Relaxed crystal structures

NaCoZr2F11 (C2/m), relaxed in r2SCAN+U:
{"group": "C2/m", "cell": {"a": 9.191, "b": 6.735, "c": 7.777, "beta": 117.05}, "sites": [["Na", "2a", 0, 0, 0], ["Co", "2c", 0, 0, 0.5], ["Zr", "4i", 0.4949, 0, 0.7646], ["F", "2d", 0, 0.5, 0.5], ["F", "4g", 0, 0.3281, 0], ["F", "4i", 0.2479, 0, 0.6467], ["F", "4i", 0.2664, 0, 0.1029], ["F", "8j", 0.0156, 0.2054, 0.3124]]}

NaCo2F8 (P-1), relaxed in r2SCAN+U:
{"group": "P-1", "cell": {"a": 5.901, "b": 4.848, "c": 5.245, "alpha": 89.99, "beta": 106.22, "gamma": 88.8}, "sites": [["Co", "1a", 0, 0, 0], ["Co", "1g", 0, 0.5, 0.5], ["Na", "1f", 0.5, 0, 0.5], ["F", "2i", 0.0866, 0.3336, 0.82], ["F", "2i", 0.8993, 0.8056, 0.6461], ["F", "2i", 0.2968, 0.8835, 0.0744], ["F", "2i", 0.7167, 0.3689, 0.437]]}

Na4Co3F12 (P-1), relaxed in r2SCAN+U:
{"group": "P-1", "cell": {"a": 5.297, "b": 5.59, "c": 7.773, "alpha": 88.25, "beta": 92.34, "gamma": 89.72}, "sites": [["Co", "1a", 0, 0, 0], ["Co", "1h", 0.5, 0.5, 0.5], ["Co", "1e", 0.5, 0.5, 0], ["Na", "2i", 0.5524, 0.9347, 0.279], ["Na", "2i", 0.9867, 0.4011, 0.2921], ["F", "2i", 0.1414, 0.0298, 0.2141], ["F", "2i", 0.7154, 0.2056, 0.0728], ["F", "2i", 0.199, 0.2871, 0.9277], ["F", "2i", 0.6066, 0.4674, 0.7522], ["F", "2i", 0.2028, 0.3244, 0.5494], ["F", "2i", 0.6657, 0.22, 0.458]]}

Na5Co2F12 (P1), relaxed in PBE+U:
{"group": "P1", "cell": {"a": 5.598, "b": 5.649, "c": 8.008, "alpha": 87.84, "beta": 89.72, "gamma": 90.18}, "sites": [["Co", "1a", 0, 0, 0], ["Co", "1a", 0.5013, 0.4869, 0.4826], ["Na", "1a", -0.0066, -0.0323, 0.5209], ["Na", "1a", 0.5092, 0.503, -0.026], ["Na", "1a", 0.5148, 0.9364, 0.2654], ["Na", "1a", 1.0044, 0.4382, 0.2813], ["Na", "1a", 0.4741, 0.0495, 0.7143], ["F", "1a", 0.1153, 0.0343, 0.2104], ["F", "1a", 0.8769, 0.9656, 0.7945], ["F", "1a", 0.7322, 0.1631, 0.0587], ["F", "1a", 0.274, 0.8458, 0.9442], ["F", "1a", 0.147, 0.2699, 0.9344], ["F", "1a", 0.8511, 0.7287, 0.0718], ["F", "1a", 0.582, 0.4438, 0.7055], ["F", "1a", 0.4098, 0.5285, 0.2557], ["F", "1a", 0.2347, 0.2923, 0.5192], ["F", "1a", 0.7676, 0.6774, 0.4327], ["F", "1a", 0.681, 0.2147, 0.4345], ["F", "1a", 0.3378, 0.7672, 0.5273]]}
